Relaxed structures from a DFT study of one Ar atom in fluorosilicate glass (SiOF) with 7% F (modelled as Si36F8O68)

They can include metastable forms, forms that only their symmetry keeps from distorting, and reference structures, such as a clean host or a free molecule. Many lattices were held, and may come from another functional. Learned potentials proposed many of the starting structures, and made any amorphous part.

A cell of the film (8 F, 68 O and 36 Si atoms), relaxed in r2SCAN+rVV10:
112
Lattice="11.7977 -0.0413 0.3888 -0.0411 11.6705 -0.2597 0.3926 -0.262 12.277" pbc="T T T"
Si 7.217 6.912 0.232
O 0.204 0.325 0.267
Si 2.579 4.041 0.339
O 3.953 4.939 0.362
Si 5.698 9.423 0.379
O 2.964 2.504 0.713
O 9.684 4.19 0.877
O 6.226 7.993 0.881
O 6.669 10.574 0.949
Si 2.689 9.137 1.049
O 4.213 9.604 0.951
Si 6.5 0.497 1.132
O 4.917 0.786 1.246
O 9.57 0.901 1.214
O 1.499 4.571 1.409
O 8.143 6.311 1.39
O 1.826 10.463 1.369
Si 0.38 11.148 1.358
Si 3.963 1.925 1.841
Si 8.661 4.891 1.916
O 11.017 9.989 1.924
O 7.327 3.969 2.048
F 10.582 7.462 1.966
O 2.488 8.034 2.205
O 7.301 1.154 2.382
O 4.882 3.134 2.389
Si 8.897 1.123 2.647
F 0.312 0.48 2.842
Si 10.736 8.732 2.899
Si 6.043 4.022 3.015
Si 1.229 4.589 3.014
O 3.124 1.379 3.116
F 5.551 5.523 3.112
O 9.442 2.412 3.398
O 9.356 5.004 3.375
O 1.178 6.116 3.496
Si 1.586 7.669 3.486
O 0.22 8.549 3.464
F 9.24 -0.089 3.601
O 2.415 3.821 3.803
O 11.648 3.802 3.776
O 9.417 8.898 3.795
Si 10.072 3.725 4.085
Si 2.783 2.348 4.378
O 6.388 3.506 4.506
O 2.402 8.024 4.824
O 7.615 10.331 5.111
O 6.317 0.984 5.234
O 1.549 1.778 5.205
Si 8.81 9.261 5.241
O 4.084 2.452 5.336
Si 5.684 2.448 5.5
O 9.762 3.659 5.66
F 5.136 10.492 5.764
Si 6.507 11.274 5.785
O 0.287 11.353 5.846
F 8.21 7.935 5.861
O 9.94 9.794 6.257
Si 2.029 8.271 6.368
Si 0.747 1.202 6.462
O 0.492 8.768 6.467
Si 11.376 10.05 6.95
F 5.985 2.888 6.987
O 3.018 9.391 6.963
O 11.26 2.08 7.146
Si 9.893 2.928 7.096
O 2.199 6.89 7.187
O 8.668 1.907 7.371
O 6.921 -0.041 7.565
O 1.676 1.244 7.77
O 9.874 4.066 8.23
Si 3.713 9.911 8.315
Si 7.911 0.913 8.404
Si 1.683 6.042 8.456
O 5.223 9.336 8.509
O 11.192 10.414 8.515
O 3.773 -0.152 8.594
O 2.551 4.683 8.56
O 11.925 5.665 8.648
Si 2.747 1.038 8.936
O 8.973 -0.014 9.176
O 3.587 2.376 9.2
Si 10.487 5.195 9.197
O 9.505 6.481 9.19
O 7.092 7.614 9.287
O 7.065 1.71 9.524
Si 9.943 10.568 9.527
O 9.242 9.12 9.647
O 2.827 9.366 9.575
Si 3.337 3.883 9.715
Si 5.754 8.407 9.728
O 1.907 6.883 9.824
Si 8.622 7.65 9.863
O 4.767 4.576 10.065
F 1.94 0.661 10.246
O 4.498 7.455 10.182
Si 2.952 7.968 10.393
O 10.697 4.538 10.669
O 10.469 11.125 10.942
O 6.112 9.304 11.036
Si 7.329 2.106 11.064
O 8.709 2.933 11.132
O 2.434 3.84 11.085
Si 5.51 4.503 11.512
O 8.587 7.368 11.452
O 11.14 2.041 11.625
O 6.124 3.008 11.636
Si 10.178 3.356 11.641
O 6.708 5.553 11.719
O 2.6 8.203 11.939
O 7.432 0.784 11.988
Si 11.017 0.55 12.267

A cell of the film (8 F, 68 O and 36 Si atoms), relaxed in r2SCAN+rVV10:
112
Lattice="11.9523 0.2526 0.0195 0.2552 12.1574 0.1109 0.0205 0.1107 12.0461" pbc="T T T"
Si 3.601 1.25 0.147
O 8.886 10.15 0.184
F 4.395 6.923 0.387
O 1.063 8.779 0.65
Si 7.449 10.06 0.931
O 9.392 1.022 0.998
O 7.935 6.284 0.953
O 10.552 8.27 1.119
O 3.857 10.444 1.066
O 3.444 0.792 1.701
O 7.416 8.689 1.773
Si 11.915 8.811 1.83
O 7.235 11.268 1.983
Si 7.605 7.17 2.263
Si 3.409 11.424 2.29
O 11.519 10.237 2.494
Si 9.792 1.072 2.556
O 11.35 0.691 2.739
O 1.863 11.215 2.679
O 6.21 6.701 2.945
O 0.601 7.583 2.92
O 9.52 2.538 3.169
F 3.517 4.383 3.227
Si 0.352 11.195 3.211
O 8.779 7.063 3.368
Si 7.696 11.513 3.51
O 9.166 12.163 3.514
O 4.259 11.072 3.609
F 6.41 0.359 4.049
O 4.431 8.477 3.976
Si 5.464 7.256 4.269
O 11.075 6.251 4.386
Si 0.227 7.165 4.434
O 7.713 10.143 4.359
O 9.017 4.706 4.503
Si 9.098 3.114 4.612
Si 9.472 6.236 4.563
Si 4.032 4.554 4.707
Si 4.245 9.912 4.722
O 12.183 11.22 4.827
O 4.666 6.021 4.916
O 7.625 2.604 5.031
O 5.114 3.401 4.996
O 1.507 6.621 5.244
O 11.547 8.683 5.226
O 6.594 7.883 5.266
Si 6.913 9.444 5.59
O 2.884 9.915 5.576
O 10.138 2.625 5.742
O 2.797 4.405 5.734
O 5.476 10.176 5.744
Si 6.435 3.247 5.891
Si 11.685 10.136 5.916
O 9.124 6.892 5.995
F 6.879 4.701 6.374
Si 1.863 5.538 6.389
O 10.24 10.533 6.517
O 0.049 0.994 6.899
O 7.761 9.627 6.929
O 0.552 4.869 7.026
O 0.809 9.815 7.111
Si 2.388 10.191 7.087
Si 10.622 2.064 7.168
O 6.161 2.379 7.208
O 2.537 11.766 7.45
F 2.647 6.298 7.534
Si 9.244 6.96 7.596
Si 9.213 9.878 7.587
F 2.247 2.156 7.71
Si 1.372 0.843 7.815
O 9.506 1.125 7.855
O 9.762 8.426 8.053
O 3.256 9.306 8.116
O 10.937 3.306 8.164
Si 11.468 4.82 8.241
O 10.241 5.842 8.157
F 7.809 6.729 8.217
Si 6.568 2.293 8.759
O 9.037 10.885 8.828
Si 8.714 0.31 9.017
O 7.165 0.809 9.046
O 7.755 3.354 9.153
O 0.871 0.674 9.326
F 0.241 4.752 9.61
O 5.275 2.685 9.656
Si 3.291 8.945 9.691
O 4.043 7.536 9.933
O 1.74 8.925 10.17
O 9.384 0.543 10.46
O 4.07 10.108 10.498
O 8.546 5.417 10.638
Si 8.121 3.871 10.658
O 4.698 5.085 10.728
Si 0.865 0.59 10.931
O 6.485 7.064 10.9
O 11.154 9.613 10.932
Si 5.231 3.584 11.017
Si 4.919 6.669 10.972
O 9.009 7.929 11.075
O 9.355 3.048 11.265
Si 0.781 9.6 11.27
O 4.565 0.262 11.439
Si 7.987 6.717 11.403
O 1.089 11.18 11.435
O 2.16 1.336 11.512
O 11.527 1.594 11.544
Si 9.919 1.573 11.577
O 6.769 3.677 11.558
Si 9.911 9.048 11.819
Si 4.765 10.809 11.764
O 6.262 10.22 11.912
O 4.278 2.826 12.075

A cell of the film with one added Ar (1 Ar, 8 F, 68 O and 36 Si atoms), relaxed in r2SCAN+rVV10:
113
Lattice="11.9523 0.2526 0.0195 0.2552 12.1574 0.1109 0.0205 0.1107 12.0461" pbc="T T T"
O 4.258 2.717 0.039
Si 3.601 1.252 0.159
O 8.885 10.154 0.182
F 4.388 6.905 0.401
O 1.059 8.792 0.648
Ar 1.11 4.715 0.788
Si 7.449 10.061 0.93
O 9.393 1.023 0.997
O 7.937 6.28 0.955
O 10.551 8.273 1.117
O 3.859 10.445 1.074
O 3.45 0.793 1.714
O 7.42 8.688 1.768
Si 11.912 8.817 1.829
O 7.234 11.266 1.985
Si 7.605 7.169 2.262
Si 3.409 11.425 2.298
O 11.515 10.242 2.496
Si 9.79 1.074 2.556
O 11.348 0.695 2.743
O 1.861 11.217 2.679
O 6.208 6.704 2.94
O 0.603 7.59 2.917
O 9.514 2.541 3.167
F 3.539 4.372 3.204
Si 0.35 11.198 3.213
O 8.776 7.061 3.369
Si 7.695 11.512 3.511
O 9.164 12.165 3.514
O 4.256 11.072 3.619
O 4.429 8.476 3.98
F 6.408 0.357 4.05
Si 5.463 7.254 4.266
O 11.077 6.253 4.377
Si 0.228 7.168 4.429
O 7.713 10.141 4.359
O 9.021 4.705 4.511
Si 9.1 3.113 4.614
Si 9.475 6.236 4.563
Si 4.037 4.547 4.69
Si 4.245 9.909 4.729
O 12.186 11.22 4.829
O 4.664 6.016 4.905
O 7.629 2.603 5.041
O 5.118 3.398 4.993
O 1.508 6.623 5.238
O 11.548 8.684 5.226
O 6.595 7.878 5.263
Si 6.915 9.44 5.59
O 2.886 9.91 5.584
O 10.145 2.616 5.736
O 2.79 4.397 5.703
O 5.479 10.171 5.747
Si 6.435 3.246 5.895
Si 11.687 10.135 5.918
O 9.132 6.894 5.996
F 6.876 4.701 6.378
Si 1.868 5.531 6.373
O 10.242 10.535 6.518
O 0.045 0.98 6.905
O 7.766 9.621 6.928
O 0.558 4.865 7.016
O 0.81 9.811 7.115
Si 2.389 10.186 7.094
Si 10.622 2.059 7.166
O 6.153 2.38 7.212
F 2.665 6.279 7.517
O 2.538 11.76 7.461
Si 9.253 6.962 7.597
Si 9.216 9.878 7.587
F 2.249 2.157 7.67
Si 1.376 0.846 7.811
O 9.499 1.129 7.854
O 9.771 8.428 8.053
O 3.258 9.3 8.122
O 10.939 3.305 8.155
Si 11.476 4.818 8.233
O 10.252 5.845 8.157
F 7.819 6.729 8.219
Si 6.563 2.292 8.762
O 9.035 10.886 8.826
Si 8.711 0.311 9.017
O 7.162 0.81 9.05
O 7.749 3.356 9.154
O 0.892 0.707 9.329
F 0.254 4.745 9.6
O 5.271 2.681 9.662
Si 3.287 8.944 9.699
O 4.034 7.533 9.948
O 1.734 8.927 10.17
O 9.386 0.546 10.459
O 4.064 10.107 10.507
O 8.541 5.419 10.636
Si 8.117 3.873 10.659
O 4.69 5.082 10.73
Si 0.866 0.603 10.932
O 6.477 7.062 10.91
O 11.148 9.613 10.927
Si 5.227 3.582 11.022
Si 4.912 6.663 10.982
O 9.003 7.931 11.077
O 9.351 3.051 11.266
Si 0.774 9.607 11.266
O 4.559 0.264 11.445
Si 7.983 6.717 11.405
O 1.078 11.188 11.419
O 2.156 1.34 11.535
O 11.525 1.607 11.541
Si 9.918 1.577 11.576
O 6.766 3.68 11.561
Si 9.908 9.049 11.817
Si 4.762 10.81 11.77
O 6.261 10.224 11.911

A cell of the film with one added Ar (1 Ar, 8 F, 68 O and 36 Si atoms), relaxed in r2SCAN+rVV10:
113
Lattice="11.9523 0.2526 0.0195 0.2552 12.1574 0.1109 0.0205 0.1107 12.0461" pbc="T T T"
Si 3.607 1.249 0.147
O 8.887 10.147 0.174
F 4.406 6.917 0.387
O 1.064 8.774 0.648
O 7.937 6.278 0.95
Si 7.453 10.056 0.926
O 9.399 1.028 0.999
O 10.551 8.274 1.119
O 3.86 10.445 1.065
Ar 11.383 4.863 1.199
O 3.451 0.793 1.702
O 7.423 8.686 1.768
Si 11.916 8.81 1.83
O 7.242 11.265 1.978
Si 7.61 7.166 2.259
Si 3.414 11.425 2.29
O 11.526 10.237 2.493
Si 9.798 1.073 2.558
O 11.356 0.692 2.739
O 1.869 11.217 2.679
O 6.216 6.699 2.942
O 0.599 7.579 2.919
O 9.525 2.535 3.177
F 3.502 4.378 3.235
Si 0.357 11.195 3.211
O 8.786 7.059 3.361
Si 7.702 11.511 3.505
O 9.173 12.159 3.51
O 4.265 11.071 3.608
F 6.416 0.358 4.042
O 4.436 8.474 3.973
Si 5.468 7.253 4.265
O 11.078 6.247 4.394
Si 0.228 7.164 4.434
O 7.717 10.141 4.354
O 9.016 4.706 4.503
Si 9.099 3.114 4.617
Si 9.474 6.234 4.562
Si 4.031 4.551 4.71
Si 4.25 9.91 4.72
O 0.237 10.967 4.807
O 4.67 6.018 4.911
O 7.626 2.602 5.033
O 5.112 3.398 4.997
O 1.51 6.622 5.243
O 11.548 8.684 5.223
O 6.599 7.881 5.262
Si 6.918 9.442 5.586
O 2.89 9.911 5.574
O 2.802 4.409 5.746
O 5.481 10.174 5.741
O 10.137 2.632 5.751
Si 6.434 3.241 5.893
Si 11.689 10.135 5.915
O 9.12 6.894 5.991
F 6.876 4.693 6.382
Si 1.868 5.546 6.395
O 10.246 10.535 6.516
O 0.05 0.993 6.901
O 7.767 9.626 6.924
O 0.561 4.879 7.041
O 0.814 9.81 7.109
Si 2.393 10.188 7.085
Si 10.626 2.067 7.175
O 6.16 2.367 7.207
O 2.539 11.764 7.446
F 2.654 6.314 7.533
Si 9.243 6.962 7.592
Si 9.218 9.878 7.584
F 2.251 2.154 7.704
Si 1.375 0.841 7.813
O 9.51 1.13 7.864
O 9.768 8.426 8.048
O 3.262 9.306 8.116
O 10.948 3.307 8.171
Si 11.469 4.825 8.247
O 10.236 5.839 8.15
F 7.809 6.736 8.216
Si 6.569 2.29 8.758
O 9.039 10.884 8.824
Si 8.72 0.308 9.021
O 7.171 0.81 9.056
O 7.751 3.359 9.145
O 0.88 0.67 9.325
F 0.228 4.767 9.623
O 5.276 2.682 9.654
Si 3.294 8.946 9.69
O 4.048 7.537 9.935
O 1.743 8.925 10.169
O 9.394 0.53 10.465
O 4.071 10.11 10.498
O 8.554 5.412 10.635
Si 8.122 3.869 10.651
O 4.698 5.084 10.723
Si 0.869 0.588 10.93
O 6.491 7.058 10.894
O 11.157 9.608 10.927
Si 5.232 3.583 11.014
Si 4.925 6.666 10.969
O 9.016 7.923 11.073
O 9.353 3.039 11.252
Si 0.783 9.598 11.269
O 4.572 0.262 11.44
Si 7.993 6.711 11.399
O 1.085 11.178 11.436
O 2.165 1.331 11.513
O 11.533 1.599 11.541
Si 9.925 1.57 11.575
O 6.771 3.678 11.554
Si 9.914 9.045 11.815
Si 4.768 10.809 11.764
O 6.263 10.216 11.91
O 4.281 2.827 12.075

A cell of the film with one added Ar (1 Ar, 8 F, 68 O and 36 Si atoms), relaxed in r2SCAN+rVV10:
113
Lattice="11.9523 0.2526 0.0195 0.2552 12.1574 0.1109 0.0205 0.1107 12.0461" pbc="T T T"
Si 3.595 1.243 0.121
O 8.905 10.146 0.18
F 4.38 6.904 0.38
O 1.066 8.752 0.641
O 7.934 6.287 0.949
Si 7.465 10.065 0.921
O 9.388 1.037 0.999
O 3.879 10.434 1.049
O 10.554 8.244 1.103
O 3.422 0.78 1.671
O 7.422 8.696 1.765
Si 11.915 8.785 1.82
O 7.253 11.277 1.968
Si 7.61 7.177 2.258
Si 3.408 11.41 2.267
O 11.513 10.21 2.482
Si 9.808 1.073 2.552
O 1.864 11.168 2.646
O 11.361 0.668 2.711
O 6.216 6.712 2.944
O 0.6 7.56 2.913
O 9.56 2.538 3.178
Si 0.355 11.169 3.189
F 3.435 4.409 3.33
O 8.785 7.073 3.361
Si 7.703 11.528 3.497
O 9.174 12.175 3.513
O 4.26 11.085 3.592
F 6.41 0.374 4.022
O 4.442 8.494 3.97
Si 5.477 7.276 4.267
O 11.072 6.237 4.386
Si 0.228 7.149 4.429
O 7.72 10.162 4.351
Ar 1.954 1.711 4.458
O 9.002 4.711 4.483
Si 9.104 3.121 4.608
Si 9.468 6.236 4.557
Si 4.252 9.931 4.711
Si 4.035 4.587 4.779
O 0.236 10.952 4.788
O 4.688 6.049 4.934
O 7.627 2.603 5.012
O 5.118 3.423 5.014
O 1.508 6.598 5.236
O 11.554 8.67 5.221
O 6.609 7.906 5.259
Si 6.92 9.468 5.583
O 2.893 9.929 5.567
O 5.483 10.201 5.731
O 10.132 2.654 5.758
Si 6.448 3.24 5.892
O 2.863 4.464 5.879
Si 11.692 10.126 5.904
O 9.12 6.887 5.991
F 6.905 4.683 6.395
Si 1.853 5.58 6.444
O 10.251 10.529 6.51
O 11.972 1.234 6.93
O 7.766 9.65 6.924
O 0.542 4.88 7.049
O 0.818 9.808 7.098
Si 2.394 10.197 7.078
Si 10.606 2.072 7.179
O 6.176 2.353 7.199
O 2.528 11.772 7.446
F 2.551 6.414 7.592
Si 9.233 6.961 7.592
Si 9.221 9.882 7.581
Si 1.343 0.83 7.824
F 2.203 2.156 7.752
O 9.478 1.14 7.854
O 9.759 8.425 8.044
O 3.267 9.315 8.105
O 10.937 3.304 8.182
O 10.218 5.837 8.162
F 7.794 6.744 8.21
Si 11.453 4.824 8.257
Si 6.566 2.28 8.755
O 9.052 10.887 8.826
Si 8.71 0.309 9.021
O 7.157 0.798 9.063
O 7.752 3.345 9.148
O 0.831 0.62 9.326
O 5.268 2.682 9.639
F 0.215 4.766 9.631
Si 3.299 8.951 9.679
O 4.04 7.536 9.926
O 1.75 8.945 10.162
O 9.389 0.546 10.46
O 4.091 10.108 10.482
O 8.53 5.415 10.63
Si 8.113 3.868 10.652
O 4.694 5.082 10.708
Si 0.852 0.576 10.932
O 6.475 7.065 10.902
O 11.161 9.597 10.921
Si 5.222 3.58 11.002
Si 4.911 6.665 10.965
O 9.003 7.927 11.064
O 9.352 3.053 11.26
Si 0.785 9.593 11.272
O 4.573 0.262 11.423
Si 7.979 6.717 11.398
O 2.161 1.329 11.472
O 11.527 1.601 11.549
O 6.759 3.669 11.548
O 1.076 11.173 11.468
Si 9.918 1.58 11.577
Si 4.784 10.809 11.748
Si 9.917 9.035 11.808
O 6.284 10.229 11.895
O 4.267 2.824 12.058

A cell of the film with one added Ar (1 Ar, 8 F, 68 O and 36 Si atoms), relaxed in r2SCAN+rVV10:
113
Lattice="11.9523 0.2526 0.0195 0.2552 12.1574 0.1109 0.0205 0.1107 12.0461" pbc="T T T"
Si 3.576 1.279 0.131
O 8.895 10.155 0.211
F 4.387 6.897 0.379
O 1.065 8.747 0.634
O 7.918 6.277 0.937
Si 7.451 10.072 0.945
O 9.391 1.054 1.027
O 3.868 10.474 1.048
O 10.55 8.258 1.118
O 3.435 0.819 1.689
O 7.387 8.681 1.75
Si 11.921 8.79 1.822
O 7.249 11.258 2.026
Ar 6.418 2.587 2.222
Si 7.591 7.165 2.247
Si 3.424 11.445 2.281
O 11.543 10.222 2.482
Si 9.815 1.071 2.58
O 11.374 0.679 2.718
O 1.887 11.208 2.684
O 6.204 6.691 2.941
O 0.602 7.561 2.914
O 9.575 2.522 3.238
F 3.542 4.349 3.21
Si 0.37 11.183 3.2
O 8.771 7.067 3.348
Si 7.743 11.471 3.548
O 9.201 12.146 3.53
O 4.292 11.091 3.589
O 4.444 8.486 3.962
F 6.469 0.274 4.167
Si 5.457 7.25 4.262
O 11.062 6.245 4.379
Si 0.222 7.152 4.429
O 7.78 10.076 4.358
O 8.988 4.717 4.494
Si 9.457 6.244 4.551
Si 9.114 3.131 4.654
Si 4.036 4.541 4.695
Si 4.275 9.928 4.702
O 12.187 11.215 4.816
O 4.644 6.02 4.899
O 5.128 3.404 5.002
O 7.65 2.596 5.076
O 1.496 6.6 5.242
O 11.551 8.678 5.218
O 6.587 7.857 5.273
Si 6.94 9.414 5.587
O 2.917 9.943 5.561
O 2.791 4.382 5.71
O 5.516 10.177 5.714
O 10.146 2.71 5.819
Si 6.44 3.239 5.908
Si 11.693 10.13 5.907
O 9.118 6.916 5.979
F 6.874 4.69 6.406
Si 1.869 5.518 6.382
O 10.253 10.531 6.519
O 0.046 1.021 6.921
O 7.774 9.609 6.934
O 0.569 4.849 7.042
O 0.831 9.813 7.089
Si 2.404 10.212 7.066
Si 10.628 2.097 7.223
O 6.14 2.351 7.204
O 2.536 11.788 7.429
F 2.675 6.277 7.512
Si 9.247 6.968 7.581
Si 9.225 9.877 7.59
Si 1.363 0.84 7.839
F 2.234 2.16 7.795
O 9.511 1.147 7.894
O 10.237 5.834 8.119
O 9.78 8.425 8.053
O 3.273 9.337 8.104
O 10.968 3.311 8.247
F 7.813 6.742 8.206
Si 11.479 4.837 8.261
Si 6.551 2.283 8.753
O 9.042 10.892 8.824
Si 8.708 0.312 9.035
O 7.156 0.807 9.056
O 7.736 3.356 9.129
O 0.853 0.599 9.339
O 5.248 2.685 9.629
F 0.237 4.842 9.626
Si 3.294 8.997 9.683
O 4.026 7.581 9.938
O 1.741 9.003 10.156
O 9.355 0.534 10.492
O 4.089 10.155 10.482
Si 8.09 3.892 10.63
O 8.545 5.431 10.612
O 4.638 5.109 10.657
Si 0.83 0.588 10.947
Si 4.896 6.68 10.95
O 6.467 7.057 10.882
O 11.145 9.607 10.933
Si 5.18 3.615 10.966
O 8.987 7.944 11.078
O 9.291 3.049 11.273
Si 0.768 9.614 11.28
O 4.562 0.307 11.43
Si 7.971 6.72 11.388
O 2.131 1.338 11.509
O 11.496 1.632 11.522
O 6.715 3.747 11.499
O 1.032 11.194 11.51
Si 9.888 1.588 11.591
Si 9.905 9.047 11.826
Si 4.778 10.852 11.752
O 6.279 10.277 11.911
O 4.222 2.868 12.029

A cell of the film with one added Ar (1 Ar, 8 F, 68 O and 36 Si atoms), relaxed in r2SCAN+rVV10:
113
Lattice="11.9523 0.2526 0.0195 0.2552 12.1574 0.1109 0.0205 0.1107 12.0461" pbc="T T T"
O 4.302 2.721 0.088
Si 3.622 1.267 0.176
O 8.877 10.201 0.164
F 4.462 7.04 0.506
O 1.048 8.842 0.633
Si 7.449 10.086 0.925
O 9.444 0.984 0.963
O 7.977 6.319 0.955
O 10.541 8.313 1.093
O 3.875 10.459 1.097
O 3.431 0.808 1.725
O 7.453 8.72 1.772
Si 11.902 8.85 1.811
O 7.217 11.293 1.974
Si 7.636 7.201 2.263
Si 3.407 11.44 2.312
Si 9.805 1.067 2.529
O 11.5 10.259 2.504
O 1.859 11.209 2.675
O 11.359 0.703 2.769
O 6.236 6.726 2.925
O 0.597 7.605 2.879
O 9.51 2.543 3.105
Si 0.355 11.2 3.225
F 3.401 4.355 3.383
O 8.791 7.092 3.384
Si 7.693 11.531 3.499
O 9.165 12.173 3.49
O 4.241 11.115 3.648
O 4.472 8.521 3.942
F 6.407 0.37 4.046
Si 5.489 7.289 4.242
O 11.086 6.248 4.336
O 7.72 10.16 4.346
O 9.041 4.7 4.449
Si 0.23 7.166 4.386
Si 9.107 3.107 4.558
Si 9.49 6.229 4.551
Si 4.262 9.929 4.731
Si 4.033 4.602 4.806
O 0.264 10.952 4.82
O 4.674 6.072 4.887
O 7.637 2.583 4.991
O 5.143 3.47 5.058
O 1.517 6.591 5.165
O 11.558 8.67 5.211
O 6.616 7.896 5.256
Si 6.933 9.457 5.582
O 2.911 9.873 5.598
O 10.157 2.601 5.675
O 5.496 10.187 5.75
Si 6.5 3.274 5.889
O 2.884 4.517 5.937
Si 11.708 10.114 5.918
O 9.171 6.86 6.003
F 7.076 4.704 6.294
Si 1.795 5.599 6.409
O 10.27 10.539 6.519
O 11.965 1.201 6.919
O 0.474 4.851 6.932
O 7.788 9.633 6.916
Si 10.596 2.048 7.119
O 0.829 9.76 7.114
Si 2.404 10.154 7.104
O 6.215 2.462 7.238
O 2.519 11.735 7.453
F 2.234 2.139 7.574
F 2.326 6.495 7.602
Si 9.277 6.973 7.602
Si 9.233 9.896 7.585
Si 1.365 0.834 7.779
O 9.444 1.14 7.789
Ar 5.105 5.703 7.978
O 9.793 8.445 8.045
O 10.894 3.297 8.111
O 3.289 9.294 8.144
Si 11.452 4.8 8.2
O 10.252 5.858 8.206
F 7.837 6.773 8.22
Si 6.585 2.357 8.797
O 9.026 10.914 8.816
Si 8.702 0.344 8.996
O 7.156 0.857 9.081
O 7.79 3.391 9.195
O 0.921 0.746 9.312
F 0.298 4.684 9.534
O 5.296 2.781 9.692
Si 3.281 8.975 9.73
O 4.006 7.572 10.063
O 1.716 8.982 10.155
O 9.433 0.603 10.406
O 4.046 10.159 10.52
O 8.569 5.457 10.648
Si 8.147 3.912 10.697
Si 0.895 0.649 10.915
O 4.67 5.134 10.916
O 6.486 7.085 10.927
O 11.139 9.674 10.913
Si 5.25 3.633 11.09
Si 4.918 6.722 11.087
O 9 7.98 11.054
O 9.371 3.083 11.313
Si 0.764 9.663 11.255
Si 8.001 6.755 11.405
O 1.081 11.239 11.416
O 4.591 0.28 11.477
O 2.195 1.371 11.513
O 11.56 1.666 11.519
Si 9.954 1.604 11.558
O 6.797 3.731 11.601
Si 9.901 9.099 11.798
Si 4.768 10.827 11.787
O 6.257 10.215 11.91

A cell of the film with one added Ar (1 Ar, 8 F, 68 O and 36 Si atoms), relaxed in r2SCAN+rVV10:
113
Lattice="11.9523 0.2526 0.0195 0.2552 12.1574 0.1109 0.0205 0.1107 12.0461" pbc="T T T"
Si 3.626 1.006 0.19
O 6.105 9.74 0.152
O 8.752 10.153 0.21
F 4.365 6.604 0.385
O 0.902 9.255 0.627
O 7.729 6.271 0.943
O 9.414 1.071 0.97
O 10.534 8.38 1.115
Si 7.405 9.947 1.092
O 3.803 10.292 1.405
O 3.482 0.712 1.783
Si 11.845 9.05 1.818
O 7.661 8.652 2.027
O 7.129 11.218 2.051
Si 7.504 7.071 2.321
Si 9.747 1.17 2.537
Si 3.338 11.413 2.488
O 11.358 10.366 2.632
O 11.288 0.796 2.832
O 0.676 7.832 2.826
O 1.761 11.28 2.766
O 6.002 6.823 2.87
O 9.5 2.664 3.103
F 3.579 4.51 3.069
Si 0.262 11.296 3.328
O 8.543 6.556 3.434
Si 7.617 11.606 3.542
O 9.06 12.304 3.478
O 4.088 11.183 3.891
F 6.312 0.468 4.025
O 11.045 6.506 4.134
O 4.324 8.573 4.073
Si 0.294 7.296 4.302
Si 5.366 7.344 4.259
O 7.684 10.295 4.471
Si 4.042 4.614 4.572
Si 9.554 6.154 4.611
Si 9.238 3.035 4.653
O 5.181 3.51 4.82
O 9.55 4.579 4.921
O 4.595 6.093 4.911
Si 4.168 9.952 4.919
O 12.156 11.323 4.947
O 7.69 2.736 4.988
O 1.549 6.564 4.99
O 6.581 7.939 5.176
O 11.765 8.741 5.287
O 10.152 2.111 5.608
O 2.79 4.357 5.559
Si 6.897 9.471 5.625
Si 6.481 3.445 5.755
O 2.854 9.86 5.834
O 5.458 10.175 5.87
O 9.23 6.938 5.986
Si 11.717 10.18 6.003
F 6.931 4.937 6.09
Si 1.843 5.506 6.171
O 10.209 10.449 6.507
O 0.39 1.127 6.783
O 0.49 4.864 6.751
O 7.768 9.515 6.959
Si 10.833 1.912 7.051
O 6.161 2.701 7.131
O 0.746 9.945 7.283
Si 2.354 10.176 7.334
F 2.573 6.267 7.351
F 2.702 2.116 7.472
Si 9.299 6.931 7.596
Si 9.213 9.811 7.609
O 2.647 11.723 7.715
Si 1.651 0.979 7.78
O 10.868 3.309 7.86
O 10.006 0.871 7.957
Si 11.498 4.768 8.032
O 9.78 8.384 8.117
O 10.319 5.837 8.161
F 7.861 6.636 8.178
O 3.132 9.225 8.371
O 7.426 0.922 8.581
Si 6.701 2.365 8.6
O 9.039 10.835 8.834
Si 8.866 0.272 8.932
Ar 5.736 10.879 8.881
O 7.825 3.437 9.106
O 1.096 1.196 9.27
F 0.409 4.551 9.333
O 5.438 2.459 9.612
Si 3.109 8.657 9.883
O 3.868 7.232 9.959
O 1.531 8.577 10.271
O 9.235 0.539 10.475
Si 8.182 3.853 10.642
Si 0.904 0.593 10.75
O 4.728 4.824 10.681
O 8.547 5.41 10.701
O 1.038 11.138 10.723
O 6.383 6.928 10.803
Si 4.852 6.415 10.944
O 10.981 9.626 10.859
O 3.837 9.666 10.917
Si 5.321 3.343 10.975
O 8.876 7.931 11.139
Si 0.621 9.621 11.102
O 9.467 3.054 11.18
O 11.525 1.439 11.445
Si 7.874 6.688 11.401
Si 9.924 1.547 11.526
O 6.848 3.523 11.536
O 2.153 1.07 11.631
O 4.754 12.059 11.669
Si 9.794 9.071 11.824
O 4.37 2.535 11.993
Si 4.638 10.475 12.045
